Relaxed crystal structures

HoCu3Fe4O12 (Im-3), relaxed in r2SCAN+U:
{"group": "Im-3", "cell": {"a": 7.357}, "sites": [["Ho", "2a", 0, 0, 0], ["Cu", "6b", 0, 0.5, 0.5], ["Fe", "8c", 0.25, 0.25, 0.25], ["O", "24g", 0, 0.1644, 0.3078]]}

La3PrFe4O12 (Pm), relaxed in r2SCAN+U:
{"group": "Pm", "cell": {"a": 5.592, "b": 7.859, "c": 5.545, "beta": 90.06}, "sites": [["Pr", "1a", 0.038, 0, 0.992], ["La", "1a", 0.5319, 0, 0.5097], ["La", "1b", 0.9637, 0.5, 0.009], ["La", "1b", 0.4619, 0.5, 0.4941], ["Fe", "2c", -0.0037, 0.2492, 0.5014], ["Fe", "2c", 0.4982, 0.2495, 0.0024], ["O", "1a", 0.478, 0, 0.0794], ["O", "1a", 0.9794, 0, 0.4205], ["O", "1b", 0.5133, 0.5, 0.9246], ["O", "1b", 0.0137, 0.5, 0.5785], ["O", "2c", 0.2804, 0.207, 0.7191], ["O", "2c", 0.7834, 0.2072, 0.7883], ["O", "2c", 0.7099, 0.2916, 0.2884], ["O", "2c", 0.2106, 0.2902, 0.2166]]}

FeAlO3 (R32), relaxed in r2SCAN+U:
{"group": "R32", "cell": {"a": 4.896, "c": 53.974}, "sites": [["Fe", "6c", 0, 0, 0.3501], ["Fe", "6c", 0, 0, 0.027], ["Fe", "6c", 0, 0, 0.2735], ["Fe", "6c", 0, 0, 0.4048], ["Al", "6c", 0, 0, 0.103], ["Al", "6c", 0, 0, 0.222], ["Al", "6c", 0, 0, 0.4754], ["Al", "6c", 0, 0, 0.1518], ["O", "9d", 0.3073, 0, 0], ["O", "18f", 0.0287, 0.6683, 0.0438], ["O", "18f", 0.9648, 0.3191, 0.0875], ["O", "18f", 0.6941, 0, 0.127], ["O", "9e", 0.3048, 0, 0.5]]}

Fe4AlCr3O12 (R32), relaxed in r2SCAN+U:
{"group": "R32", "cell": {"a": 4.987, "c": 54.45}, "sites": [["Fe", "6c", 0, 0, 0.3494], ["Fe", "6c", 0, 0, 0.0266], ["Fe", "6c", 0, 0, 0.2755], ["Fe", "6c", 0, 0, 0.4032], ["Cr", "6c", 0, 0, 0.1014], ["Al", "6c", 0, 0, 0.2243], ["Cr", "6c", 0, 0, 0.4756], ["Cr", "6c", 0, 0, 0.1495], ["O", "9d", 0.3066, 0, 0], ["O", "18f", 0.0296, 0.6692, 0.0427], ["O", "18f", 0.9649, 0.3317, 0.0856], ["O", "18f", 0.6963, 0.0146, 0.1254], ["O", "9e", 0.3039, 0, 0.5]]}

Co3Fe4AlO12 (R3c), relaxed in r2SCAN+U:
{"group": "R3c", "cell": {"a": 9.87, "c": 13.274}, "sites": [["Al", "6a", 0, 0, 0.147], ["Co", "18b", 0.4992, 0.0005, 0.1515], ["Fe", "6a", 0, 0, 0.3541], ["Fe", "18b", 0.4977, 0.0003, 0.3558], ["O", "18b", 0.855, 0.0109, 0.2443], ["O", "18b", 0.3513, 0.0084, 0.2458], ["O", "18b", 0.8534, 0.508, 0.2459], ["O", "18b", 0.3547, 0.5126, 0.2458]]}

NiMn3Fe4O12 (R32), relaxed in r2SCAN+U:
{"group": "R32", "cell": {"a": 5.051, "c": 54.406}, "sites": [["Fe", "6c", 0, 0, 0.3491], ["Fe", "6c", 0, 0, 0.0265], ["Fe", "6c", 0, 0, 0.2763], ["Fe", "6c", 0, 0, 0.4028], ["Mn", "6c", 0, 0, 0.1011], ["Mn", "6c", 0, 0, 0.2228], ["Ni", "6c", 0, 0, 0.4758], ["Mn", "6c", 0, 0, 0.1501], ["O", "9d", 0.3047, 0, 0], ["O", "18f", 0.0245, 0.6616, 0.042], ["O", "18f", 0.9757, 0.3162, 0.084], ["O", "18f", 0.7145, -0.0083, 0.1256], ["O", "9e", 0.3265, 0, 0.5]]}
